Relaxed structures from a DFT study of the Σ13 (510)[001] symmetric tilt grain boundary in fcc Cu

They can include metastable forms and reference structures, such as a clean host or a free molecule. Learned potentials proposed many of the starting structures, and made any amorphous part.

The boundary's supercell (Cu204), relaxed in r2SCAN:
204
Lattice="10.727 0 0 0 9.1162 0 0 0 24.288" pbc="T T T"
Cu 0.894 7.16 0.219
Cu 4.47 7.16 0.22
Cu 8.045 7.16 0.219
Cu 2.682 5.422 0.551
Cu 6.257 5.422 0.552
Cu 9.832 5.423 0.552
Cu 0.894 3.693 0.851
Cu 4.47 3.694 0.852
Cu 8.046 3.694 0.852
Cu 2.682 1.955 1.184
Cu 6.258 1.956 1.184
Cu 9.834 1.956 1.184
Cu 0.895 0.201 1.561
Cu 4.469 0.201 1.561
Cu 8.045 0.202 1.561
Cu 2.682 7.53 1.947
Cu 6.258 7.53 1.946
Cu 9.833 7.53 1.946
Cu 0.894 5.737 2.321
Cu 4.469 5.736 2.322
Cu 8.046 5.736 2.321
Cu 2.682 4.001 2.662
Cu 6.257 4.001 2.662
Cu 9.833 4.002 2.661
Cu 0.895 2.329 2.968
Cu 4.47 2.33 2.968
Cu 8.045 2.33 2.968
Cu 2.683 0.6 3.288
Cu 6.258 0.601 3.288
Cu 9.833 0.601 3.289
Cu 0.894 7.904 3.621
Cu 4.47 7.904 3.62
Cu 8.046 7.905 3.62
Cu 2.682 6.04 4.027
Cu 6.259 6.041 4.023
Cu 9.833 6.041 4.024
Cu 0.894 4.307 4.528
Cu 4.469 4.307 4.528
Cu 8.046 4.308 4.527
Cu 2.682 2.719 4.873
Cu 6.258 2.719 4.872
Cu 9.833 2.718 4.873
Cu 0.894 0.993 5.008
Cu 4.47 0.994 5.008
Cu 8.046 0.994 5.008
Cu 2.683 8.198 5.258
Cu 6.258 8.2 5.256
Cu 9.833 8.2 5.256
Cu 0.893 6.4 5.616
Cu 4.473 6.4 5.616
Cu 8.046 6.399 5.616
Cu 2.681 1.147 6.774
Cu 6.258 1.147 6.775
Cu 9.834 1.147 6.774
Cu 0.895 2.984 6.774
Cu 4.47 2.982 6.774
Cu 8.046 2.983 6.774
Cu 2.682 4.832 6.76
Cu 6.258 4.827 6.781
Cu 9.835 4.829 6.77
Cu 0.894 8.508 6.773
Cu 4.47 8.509 6.775
Cu 8.045 8.508 6.774
Cu 0.893 6.398 7.931
Cu 4.467 6.4 7.931
Cu 8.047 6.398 7.931
Cu 2.681 8.199 8.29
Cu 6.257 8.201 8.291
Cu 9.833 8.199 8.291
Cu 0.893 0.993 8.54
Cu 4.47 0.994 8.541
Cu 8.046 0.994 8.54
Cu 2.681 2.717 8.676
Cu 6.258 2.718 8.676
Cu 9.833 2.72 8.674
Cu 0.894 4.307 9.021
Cu 4.47 4.307 9.02
Cu 8.046 4.308 9.022
Cu 2.68 6.041 9.524
Cu 6.257 6.041 9.522
Cu 9.834 6.04 9.524
Cu 0.894 7.904 9.927
Cu 4.469 7.905 9.926
Cu 8.045 7.904 9.928
Cu 2.681 0.6 10.259
Cu 6.257 0.601 10.259
Cu 9.833 0.601 10.258
Cu 0.894 2.329 10.579
Cu 4.47 2.33 10.58
Cu 8.045 2.33 10.579
Cu 2.682 4.001 10.886
Cu 6.257 4.002 10.886
Cu 9.834 4.001 10.886
Cu 0.894 5.737 11.227
Cu 4.47 5.737 11.226
Cu 8.045 5.737 11.226
Cu 2.681 7.53 11.602
Cu 6.258 7.53 11.601
Cu 9.833 7.53 11.601
Cu 0.894 0.202 11.986
Cu 4.47 0.202 11.986
Cu 8.045 0.202 11.987
Cu 2.682 1.956 12.363
Cu 6.257 1.956 12.364
Cu 9.833 1.957 12.363
Cu 0.894 3.694 12.696
Cu 4.47 3.694 12.696
Cu 8.045 3.694 12.696
Cu 2.681 5.422 12.996
Cu 6.257 5.422 12.996
Cu 9.833 5.423 12.995
Cu 0.893 7.16 13.328
Cu 4.469 7.16 13.328
Cu 8.045 7.161 13.328
Cu 2.682 8.914 13.705
Cu 6.258 8.915 13.705
Cu 9.832 8.915 13.705
Cu 0.894 1.586 14.09
Cu 4.469 1.586 14.09
Cu 8.045 1.586 14.091
Cu 2.681 3.38 14.465
Cu 6.258 3.38 14.466
Cu 9.833 3.379 14.466
Cu 0.893 5.114 14.805
Cu 4.47 5.116 14.806
Cu 8.045 5.115 14.806
Cu 2.681 6.786 15.112
Cu 6.257 6.786 15.112
Cu 9.832 6.787 15.112
Cu 0.894 8.515 15.433
Cu 4.469 8.515 15.432
Cu 8.044 8.517 15.432
Cu 2.681 1.211 15.764
Cu 6.257 1.212 15.764
Cu 9.833 1.212 15.765
Cu 0.894 3.075 16.168
Cu 4.468 3.075 16.167
Cu 8.045 3.077 16.171
Cu 2.68 4.808 16.671
Cu 6.258 4.809 16.672
Cu 9.833 4.809 16.672
Cu 0.894 6.398 17.017
Cu 4.469 6.397 17.016
Cu 8.045 6.397 17.017
Cu 2.681 8.122 17.152
Cu 6.257 8.122 17.152
Cu 9.833 8.123 17.152
Cu 0.894 0.916 17.4
Cu 4.468 0.916 17.4
Cu 8.044 0.918 17.402
Cu 2.681 2.717 17.76
Cu 6.254 2.716 17.76
Cu 9.834 2.716 17.76
Cu 2.682 0.608 18.918
Cu 6.257 0.607 18.919
Cu 9.833 0.609 18.917
Cu 0.892 4.287 18.914
Cu 4.469 4.289 18.925
Cu 8.045 4.284 18.904
Cu 2.681 6.133 18.918
Cu 6.257 6.134 18.918
Cu 9.832 6.132 18.918
Cu 0.893 7.969 18.918
Cu 4.469 7.969 18.919
Cu 8.046 7.969 18.918
Cu 2.68 2.718 20.075
Cu 6.26 2.716 20.075
Cu 9.834 2.718 20.075
Cu 0.894 0.917 20.435
Cu 4.47 0.916 20.436
Cu 8.046 0.917 20.434
Cu 2.681 8.122 20.684
Cu 6.257 8.122 20.685
Cu 9.834 8.123 20.684
Cu 0.894 6.396 20.818
Cu 4.469 6.398 20.82
Cu 8.046 6.399 20.82
Cu 2.681 4.808 21.166
Cu 6.257 4.809 21.164
Cu 9.833 4.809 21.165
Cu 0.893 3.076 21.668
Cu 4.47 3.076 21.666
Cu 8.047 3.076 21.668
Cu 2.682 1.212 22.072
Cu 6.258 1.211 22.07
Cu 9.833 1.212 22.071
Cu 0.894 8.516 22.402
Cu 4.47 8.515 22.403
Cu 8.046 8.516 22.403
Cu 2.682 6.786 22.723
Cu 6.257 6.786 22.724
Cu 9.833 6.787 22.723
Cu 0.893 5.115 23.03
Cu 4.47 5.115 23.03
Cu 8.045 5.115 23.03
Cu 2.682 3.379 23.37
Cu 6.257 3.379 23.37
Cu 9.833 3.379 23.371
Cu 0.894 1.586 23.745
Cu 4.469 1.586 23.745
Cu 8.046 1.586 23.746
Cu 2.682 8.914 24.131
Cu 6.257 8.914 24.13
Cu 9.833 8.915 24.13

The boundary's supercell (Cu202), relaxed in r2SCAN:
202
Lattice="10.727 0 0 0 9.1162 0 0 0 24.288" pbc="T T T"
Cu 0.887 7.172 0.187
Cu 4.477 7.167 0.211
Cu 8.045 7.171 0.204
Cu 2.68 5.422 0.54
Cu 9.832 5.433 0.54
Cu 6.261 5.427 0.554
Cu 0.895 3.685 0.865
Cu 4.466 3.69 0.85
Cu 8.047 3.695 0.864
Cu 2.682 1.947 1.2
Cu 9.839 1.945 1.217
Cu 6.25 1.951 1.193
Cu 0.895 0.201 1.568
Cu 4.461 0.2 1.57
Cu 8.053 0.197 1.587
Cu 2.677 7.539 1.927
Cu 9.837 7.539 1.939
Cu 6.259 7.541 1.977
Cu 0.893 5.752 2.301
Cu 4.465 5.752 2.328
Cu 8.051 5.755 2.331
Cu 2.671 4.013 2.669
Cu 6.256 4.006 2.666
Cu 9.845 4.015 2.67
Cu 0.897 2.316 3.016
Cu 4.457 2.328 2.978
Cu 8.054 2.328 2.98
Cu 2.659 0.583 3.339
Cu 6.255 0.602 3.306
Cu 9.858 0.581 3.347
Cu 0.895 7.906 3.63
Cu 4.419 7.921 3.664
Cu 8.095 7.921 3.672
Cu 6.256 6.042 4.044
Cu 2.663 6.075 4.027
Cu 9.853 6.073 4.033
Cu 0.894 4.336 4.539
Cu 4.45 4.315 4.523
Cu 8.064 4.314 4.523
Cu 2.661 2.718 4.878
Cu 6.257 2.736 4.878
Cu 9.854 2.717 4.875
Cu 4.462 1.002 5.018
Cu 8.051 1.002 5.021
Cu 0.895 0.933 5.124
Cu 6.256 8.196 5.26
Cu 2.557 8.199 5.411
Cu 9.961 8.197 5.416
Cu 0.897 6.431 5.643
Cu 4.443 6.405 5.619
Cu 8.069 6.403 5.62
Cu 2.698 1.167 6.774
Cu 6.255 1.154 6.774
Cu 9.818 1.168 6.774
Cu 0.893 2.98 6.775
Cu 4.472 3.013 6.774
Cu 8.044 3.014 6.774
Cu 2.66 4.844 6.771
Cu 9.857 4.849 6.772
Cu 6.257 4.856 6.774
Cu 4.467 8.512 6.774
Cu 8.047 8.51 6.774
Cu 0.898 6.427 7.906
Cu 4.442 6.404 7.928
Cu 8.069 6.401 7.928
Cu 2.557 8.198 8.136
Cu 9.962 8.196 8.131
Cu 6.256 8.195 8.288
Cu 0.895 0.932 8.425
Cu 4.462 1.001 8.53
Cu 8.051 1.001 8.528
Cu 2.662 2.717 8.671
Cu 6.257 2.735 8.67
Cu 9.854 2.716 8.673
Cu 0.895 4.335 9.011
Cu 4.45 4.314 9.026
Cu 8.064 4.313 9.026
Cu 6.256 6.041 9.503
Cu 2.663 6.073 9.522
Cu 9.853 6.072 9.515
Cu 0.896 7.904 9.917
Cu 4.419 7.92 9.884
Cu 8.095 7.919 9.876
Cu 2.659 0.581 10.209
Cu 6.255 0.6 10.242
Cu 9.858 0.58 10.2
Cu 0.897 2.314 10.533
Cu 4.457 2.327 10.571
Cu 8.054 2.326 10.569
Cu 2.671 4.011 10.88
Cu 6.256 4.005 10.883
Cu 9.845 4.014 10.879
Cu 0.894 5.751 11.247
Cu 4.465 5.751 11.22
Cu 8.051 5.754 11.217
Cu 2.677 7.537 11.621
Cu 6.259 7.54 11.571
Cu 9.837 7.537 11.61
Cu 0.895 0.199 11.98
Cu 4.461 0.199 11.978
Cu 8.053 0.196 11.961
Cu 2.682 1.946 12.348
Cu 9.84 1.944 12.331
Cu 6.25 1.95 12.355
Cu 0.895 3.683 12.684
Cu 4.466 3.689 12.698
Cu 8.047 3.694 12.684
Cu 2.68 5.421 13.008
Cu 6.261 5.426 12.994
Cu 9.832 5.431 13.009
Cu 4.477 7.165 13.337
Cu 8.045 7.169 13.344
Cu 0.887 7.171 13.361
Cu 2.674 8.919 13.731
Cu 6.266 8.916 13.714
Cu 9.832 8.915 13.712
Cu 0.89 1.577 14.083
Cu 4.468 1.575 14.121
Cu 8.05 1.578 14.071
Cu 9.833 3.364 14.445
Cu 2.676 3.361 14.476
Cu 6.262 3.364 14.472
Cu 0.882 5.101 14.814
Cu 4.471 5.11 14.81
Cu 8.056 5.104 14.813
Cu 2.673 6.789 15.124
Cu 6.27 6.788 15.122
Cu 9.83 6.8 15.16
Cu 4.472 8.514 15.45
Cu 0.869 8.535 15.491
Cu 8.068 8.534 15.483
Cu 2.632 1.196 15.816
Cu 6.308 1.195 15.808
Cu 9.832 1.21 15.774
Cu 0.874 3.043 16.177
Cu 8.064 3.042 16.171
Cu 4.471 3.074 16.188
Cu 2.663 4.802 16.667
Cu 6.277 4.801 16.667
Cu 9.833 4.78 16.683
Cu 0.873 6.399 17.019
Cu 4.47 6.38 17.023
Cu 8.066 6.398 17.022
Cu 2.676 8.114 17.165
Cu 6.265 8.115 17.162
Cu 9.832 8.183 17.268
Cu 4.471 0.92 17.404
Cu 0.766 0.919 17.56
Cu 8.169 0.917 17.555
Cu 2.658 2.714 17.764
Cu 6.284 2.711 17.763
Cu 9.83 2.685 17.787
Cu 2.68 0.606 18.918
Cu 6.26 0.604 18.918
Cu 0.87 4.267 18.916
Cu 4.47 4.26 18.918
Cu 8.067 4.272 18.915
Cu 2.683 6.102 18.918
Cu 6.255 6.103 18.918
Cu 9.834 6.136 18.919
Cu 0.909 7.948 18.918
Cu 8.029 7.949 18.918
Cu 4.471 7.962 18.918
Cu 9.829 2.689 20.05
Cu 2.658 2.715 20.072
Cu 6.284 2.713 20.072
Cu 0.765 0.921 20.275
Cu 8.17 0.918 20.28
Cu 4.471 0.921 20.432
Cu 9.832 8.184 20.569
Cu 2.676 8.115 20.672
Cu 6.265 8.115 20.674
Cu 0.873 6.4 20.817
Cu 4.47 6.381 20.814
Cu 8.065 6.399 20.815
Cu 2.663 4.803 21.17
Cu 6.277 4.802 21.17
Cu 9.832 4.782 21.155
Cu 4.471 3.075 21.647
Cu 0.874 3.045 21.659
Cu 8.064 3.043 21.666
Cu 2.632 1.197 22.02
Cu 6.308 1.196 22.028
Cu 9.831 1.212 22.061
Cu 0.869 8.536 22.344
Cu 4.472 8.516 22.386
Cu 8.068 8.535 22.353
Cu 2.673 6.79 22.713
Cu 6.27 6.789 22.715
Cu 9.83 6.802 22.677
Cu 0.882 5.102 23.023
Cu 4.471 5.111 23.027
Cu 8.056 5.105 23.024
Cu 2.676 3.362 23.361
Cu 6.262 3.365 23.364
Cu 9.833 3.365 23.391
Cu 4.468 1.576 23.715
Cu 0.89 1.579 23.754
Cu 8.05 1.579 23.765
Cu 2.674 8.92 24.105
Cu 6.266 8.917 24.122
Cu 9.832 8.917 24.124

The boundary's supercell (Cu206), relaxed in r2SCAN:
206
Lattice="10.727 0 0 0 9.1162 0 0 0 24.288" pbc="T T T"
Cu 4.468 7.138 0.229
Cu 0.886 7.105 0.255
Cu 8.058 7.131 0.252
Cu 2.666 5.39 0.552
Cu 6.272 5.408 0.575
Cu 9.839 5.392 0.567
Cu 0.895 3.679 0.844
Cu 4.451 3.669 0.851
Cu 8.066 3.681 0.866
Cu 2.671 1.935 1.171
Cu 6.256 1.927 1.2
Cu 9.848 1.953 1.17
Cu 0.899 0.171 1.55
Cu 4.464 0.175 1.564
Cu 8.047 0.167 1.574
Cu 2.68 7.499 1.937
Cu 6.257 7.505 1.946
Cu 9.837 7.482 1.995
Cu 4.466 5.701 2.281
Cu 0.881 5.701 2.367
Cu 8.064 5.708 2.364
Cu 2.68 3.97 2.657
Cu 6.253 3.968 2.655
Cu 9.841 3.991 2.682
Cu 0.907 2.302 2.949
Cu 4.464 2.302 2.961
Cu 8.04 2.299 2.951
Cu 9.84 0.595 3.23
Cu 2.685 0.571 3.27
Cu 6.25 0.569 3.281
Cu 0.92 7.872 3.618
Cu 4.467 7.877 3.607
Cu 8.024 7.868 3.628
Cu 2.741 6.017 3.976
Cu 6.2 6.016 3.972
Cu 9.832 6.012 4.168
Cu 0.914 4.25 4.535
Cu 8.028 4.249 4.523
Cu 4.47 4.281 4.537
Cu 9.834 2.624 4.793
Cu 2.707 2.672 4.859
Cu 6.232 2.671 4.859
Cu 4.467 0.948 4.993
Cu 0.921 0.963 4.996
Cu 8.021 0.963 4.998
Cu 9.837 8.318 5.157
Cu 2.694 8.195 5.257
Cu 6.243 8.191 5.258
Cu 1.09 6.342 5.61
Cu 7.846 6.331 5.619
Cu 4.473 6.386 5.628
Cu 9.83 4.381 6.55
Cu 2.693 1.105 6.78
Cu 6.245 1.101 6.78
Cu 9.833 1.189 6.771
Cu 0.999 2.905 6.78
Cu 4.468 2.896 6.776
Cu 7.937 2.906 6.778
Cu 2.785 4.754 6.768
Cu 6.149 4.757 6.809
Cu 9.835 6.666 6.847
Cu 0.87 8.482 6.795
Cu 4.467 8.494 6.783
Cu 8.07 8.479 6.793
Cu 1.148 6.379 7.978
Cu 4.455 6.414 7.955
Cu 7.803 6.381 7.986
Cu 2.705 8.244 8.333
Cu 6.23 8.237 8.329
Cu 9.834 8.382 8.436
Cu 0.909 1.013 8.563
Cu 4.467 0.978 8.569
Cu 8.029 1.013 8.56
Cu 2.707 2.702 8.694
Cu 6.228 2.703 8.693
Cu 9.833 2.731 8.674
Cu 0.927 4.295 9.027
Cu 4.465 4.31 9.029
Cu 8.011 4.295 9.031
Cu 9.837 6.068 9.407
Cu 2.756 6.067 9.632
Cu 6.174 6.062 9.621
Cu 0.921 7.927 9.958
Cu 4.466 7.927 9.982
Cu 8.019 7.927 9.951
Cu 2.679 0.624 10.301
Cu 6.254 0.623 10.291
Cu 9.837 0.672 10.335
Cu 4.464 2.34 10.602
Cu 0.9 2.355 10.604
Cu 8.041 2.355 10.599
Cu 2.684 4.007 10.909
Cu 6.248 4.007 10.908
Cu 9.836 4.034 10.856
Cu 0.876 5.749 11.2
Cu 8.062 5.754 11.195
Cu 4.467 5.744 11.311
Cu 9.833 7.542 11.575
Cu 2.676 7.557 11.647
Cu 6.259 7.558 11.634
Cu 0.892 0.231 12.022
Cu 4.466 0.23 12.014
Cu 8.048 0.228 12
Cu 2.669 1.985 12.396
Cu 6.259 1.978 12.373
Cu 9.841 2.011 12.399
Cu 0.888 3.724 12.711
Cu 4.455 3.708 12.719
Cu 8.061 3.726 12.696
Cu 2.661 5.435 13.01
Cu 6.276 5.448 12.995
Cu 9.832 5.437 12.988
Cu 0.879 7.163 13.314
Cu 4.471 7.189 13.344
Cu 8.056 7.181 13.315
Cu 2.68 8.949 13.718
Cu 6.263 8.942 13.708
Cu 9.828 8.945 13.694
Cu 0.89 1.634 14.139
Cu 4.47 1.611 14.09
Cu 8.047 1.618 14.081
Cu 6.261 3.415 14.425
Cu 2.663 3.409 14.508
Cu 9.845 3.415 14.511
Cu 0.886 5.125 14.826
Cu 4.474 5.148 14.799
Cu 8.047 5.146 14.801
Cu 2.687 6.817 15.095
Cu 6.263 6.814 15.105
Cu 9.82 6.814 15.093
Cu 0.887 8.521 15.374
Cu 4.477 8.547 15.425
Cu 8.042 8.546 15.414
Cu 2.703 1.248 15.772
Cu 6.26 1.239 15.751
Cu 9.807 1.244 15.762
Cu 4.526 3.1 16.116
Cu 7.986 3.099 16.12
Cu 0.895 3.104 16.312
Cu 6.257 4.835 16.681
Cu 2.699 4.867 16.667
Cu 9.813 4.867 16.679
Cu 0.893 6.492 16.937
Cu 4.495 6.445 17.003
Cu 8.02 6.444 17.003
Cu 2.706 8.154 17.142
Cu 6.26 8.169 17.137
Cu 9.806 8.153 17.14
Cu 0.89 0.799 17.301
Cu 4.484 0.925 17.402
Cu 8.033 0.921 17.401
Cu 6.254 2.73 17.772
Cu 2.881 2.785 17.763
Cu 9.637 2.774 17.754
Cu 0.897 4.735 18.694
Cu 2.657 0.637 18.938
Cu 6.26 0.623 18.927
Cu 9.857 0.635 18.939
Cu 7.942 4.363 18.912
Cu 2.79 6.21 18.922
Cu 6.258 6.22 18.92
Cu 9.728 6.212 18.924
Cu 0.894 7.927 18.915
Cu 4.482 8.015 18.924
Cu 8.034 8.012 18.924
Cu 0.892 2.45 18.991
Cu 4.578 4.359 18.953
Cu 2.924 2.735 20.13
Cu 6.272 2.702 20.099
Cu 9.579 2.737 20.122
Cu 4.497 0.88 20.473
Cu 8.022 0.872 20.477
Cu 0.893 0.735 20.58
Cu 2.698 8.103 20.704
Cu 6.26 8.138 20.713
Cu 9.818 8.103 20.707
Cu 0.894 6.385 20.818
Cu 4.499 6.413 20.837
Cu 8.02 6.414 20.838
Cu 2.716 4.821 21.175
Cu 6.262 4.806 21.173
Cu 9.8 4.822 21.171
Cu 0.89 3.049 21.551
Cu 7.971 3.049 21.776
Cu 4.553 3.054 21.765
Cu 2.708 1.19 22.095
Cu 6.261 1.189 22.126
Cu 9.806 1.189 22.102
Cu 4.473 8.493 22.435
Cu 8.048 8.492 22.445
Cu 0.89 8.444 22.479
Cu 2.686 6.762 22.743
Cu 6.263 6.776 22.746
Cu 9.827 6.761 22.748
Cu 0.891 5.082 23
Cu 4.479 5.109 23.052
Cu 8.043 5.109 23.053
Cu 2.665 3.362 23.339
Cu 9.851 3.367 23.344
Cu 6.26 3.372 23.455
Cu 0.893 1.574 23.719
Cu 4.468 1.558 23.778
Cu 8.05 1.559 23.791
Cu 2.679 8.888 24.144
Cu 6.261 8.886 24.158
Cu 9.835 8.885 24.166

The cleaved cell (Cu68), relaxed in r2SCAN:
68
Lattice="3.5757 0 0 0 9.1162 0 0 0 37.288" pbc="T T F"
Cu 0.897 8.637 6.933
Cu 2.685 1.224 7.243
Cu 0.897 2.959 7.558
Cu 2.685 4.699 7.874
Cu 0.897 6.449 8.16
Cu 2.685 8.177 8.51
Cu 0.897 0.87 8.931
Cu 2.685 2.635 9.266
Cu 0.897 4.388 9.583
Cu 2.685 6.123 9.918
Cu 0.897 7.87 10.283
Cu 2.685 0.514 10.657
Cu 0.897 2.28 11.017
Cu 2.685 4.024 11.355
Cu 0.897 5.762 11.681
Cu 2.685 7.515 12.023
Cu 0.897 0.168 12.395
Cu 2.685 1.932 12.772
Cu 0.897 3.688 13.124
Cu 2.685 5.432 13.447
Cu 0.897 7.169 13.77
Cu 2.685 8.914 14.123
Cu 0.897 1.583 14.501
Cu 2.685 3.374 14.883
Cu 0.897 5.12 15.237
Cu 2.685 6.799 15.548
Cu 0.897 8.527 15.861
Cu 2.685 1.214 16.178
Cu 0.897 3.083 16.587
Cu 2.685 4.817 17.102
Cu 0.897 6.409 17.445
Cu 2.685 8.138 17.579
Cu 0.897 0.931 17.823
Cu 2.685 2.721 18.172
Cu 2.685 0.624 19.343
Cu 0.897 4.307 19.292
Cu 2.685 6.146 19.348
Cu 0.897 7.982 19.345
Cu 2.685 2.747 20.485
Cu 0.897 0.942 20.851
Cu 2.685 8.139 21.108
Cu 0.897 6.412 21.242
Cu 2.685 4.824 21.594
Cu 0.897 3.09 22.089
Cu 2.685 1.235 22.486
Cu 0.897 8.539 22.815
Cu 2.685 6.805 23.146
Cu 0.897 5.127 23.451
Cu 2.685 3.387 23.792
Cu 0.897 1.595 24.171
Cu 2.685 8.931 24.541
Cu 0.897 7.177 24.907
Cu 2.685 5.429 25.248
Cu 0.897 3.693 25.567
Cu 2.685 1.952 25.903
Cu 0.897 0.188 26.271
Cu 2.685 7.528 26.642
Cu 0.897 5.775 27.006
Cu 2.685 4.039 27.351
Cu 0.897 2.308 27.676
Cu 2.685 0.553 28.001
Cu 0.897 7.898 28.356
Cu 2.685 6.083 28.782
Cu 0.897 4.36 29.119
Cu 2.685 2.617 29.39
Cu 0.897 0.88 29.708
Cu 2.685 8.261 30.034
Cu 0.897 6.555 30.355
